Relaxed crystal structures

Li2SnSe3 (Cc), relaxed in PBE:
{"group": "Cc", "cell": {"a": 12.71, "b": 7.318, "c": 7.95, "beta": 121.1}, "sites": [["Li", "4a", 0, 0.0641, 0], ["Li", "4a", 0.1745, 0.4103, 0.5251], ["Sn", "4a", 0.3163, 0.0854, -0.0085], ["Se", "4a", 0.1227, 0.0961, 0.3732], ["Se", "4a", 0.2913, 0.417, 0.8952], ["Se", "4a", 0.4564, 0.0795, 0.3812]]}

Li2MgSn (F-43m), relaxed in PBE:
{"group": "F-43m", "cell": {"a": 6.804}, "sites": [["Sn", "4a", 0, 0, 0], ["Li", "4b", 0.5, 0.5, 0.5], ["Mg", "4c", 0.25, 0.25, 0.25], ["Li", "4d", 0.75, 0.75, 0.75]]}

LiZnSb (F-43m), relaxed in PBE:
{"group": "F-43m", "cell": {"a": 6.399}, "sites": [["Sb", "4a", 0, 0, 0], ["Li", "4d", 0.75, 0.75, 0.75], ["Zn", "4c", 0.25, 0.25, 0.25]]}

LiBaBi (Pnma), relaxed in PBE:
{"group": "Pnma", "cell": {"a": 8.631, "b": 5.128, "c": 8.87}, "sites": [["Ba", "4c", 0.0012, 0.25, 0.7087], ["Li", "4c", 0.1618, 0.25, 0.0762], ["Bi", "4c", 0.2846, 0.25, 0.4073]]}

LiScSn (F-43m), relaxed in PBE:
{"group": "F-43m", "cell": {"a": 6.327}, "sites": [["Sn", "4a", 0, 0, 0], ["Sc", "4b", 0.5, 0.5, 0.5], ["Li", "4c", 0.25, 0.25, 0.25]]}

KLi2Bi (Pmmn), relaxed in PBE:
{"group": "Pmmn", "origin": 2, "cell": {"a": 4.892, "b": 7.195, "c": 6.753}, "sites": [["Bi", "2a", 0.25, 0.25, 0.3183], ["K", "2b", 0.25, 0.75, 0.106], ["Li", "4e", 0.25, 0.5517, 0.5982]]}
